Relaxed crystal structures

Mg2Nb2O7 (P21/c), relaxed in r2SCAN:
{"group": "P2_1/c", "cell": {"a": 13.121, "b": 5.155, "c": 7.381, "beta": 93.93}, "sites": [["Mg", "4e", 0.0567, 0.2456, 0.4602], ["Mg", "4e", 0.409, 0.7437, 0.6919], ["Nb", "4e", 0.1359, 0.7496, 0.2701], ["Nb", "4e", 0.3364, 0.2421, 0.3876], ["O", "4e", 0.0309, 0.037, 0.6926], ["O", "4e", 0.0979, 0.6171, 0.5203], ["O", "4e", 0.1784, 0.0709, 0.3725], ["O", "4e", 0.2529, 0.5741, 0.2538], ["O", "4e", 0.3212, 0.0926, 0.1132], ["O", "4e", 0.3887, 0.5758, 0.948], ["O", "4e", 0.4505, 0.0852, 0.82]]}

Sr2Ta2O7 (P21/c), relaxed in r2SCAN:
{"group": "P2_1/c", "cell": {"a": 13.785, "b": 5.704, "c": 7.89, "beta": 98.23}, "sites": [["Sr", "4e", 0.0741, 0.2359, 0.3931], ["Sr", "4e", 0.3937, 0.7488, 0.9732], ["Ta", "4e", 0.1805, 0.75, 0.1699], ["Ta", "4e", 0.39, 0.2498, 0.2225], ["O", "4e", 0.087, 0.5118, 0.1564], ["O", "4e", 0.088, 0.5128, 0.6368], ["O", "4e", 0.2013, 0.7182, 0.9252], ["O", "4e", 0.301, 0.5051, 0.2167], ["O", "4e", 0.3019, 0.5083, 0.6844], ["O", "4e", 0.4062, 0.2124, 0.4766], ["O", "4e", 0.4996, 0.5005, 0.2702]]}

Mg2Ta2O7 (P21/c), relaxed in r2SCAN:
{"group": "P2_1/c", "cell": {"a": 13.163, "b": 5.16, "c": 7.353, "beta": 94.16}, "sites": [["Mg", "4e", 0.0586, 0.2454, 0.4634], ["Mg", "4e", 0.4112, 0.7416, 0.6877], ["Ta", "4e", 0.133, 0.7503, 0.2731], ["Ta", "4e", 0.3346, 0.2412, 0.3778], ["O", "4e", 0.0288, 0.0386, 0.693], ["O", "4e", 0.0966, 0.6192, 0.5209], ["O", "4e", 0.178, 0.0723, 0.3719], ["O", "4e", 0.2492, 0.5706, 0.2553], ["O", "4e", 0.3188, 0.0982, 0.1113], ["O", "4e", 0.3877, 0.5756, 0.9449], ["O", "4e", 0.4497, 0.0818, 0.82]]}
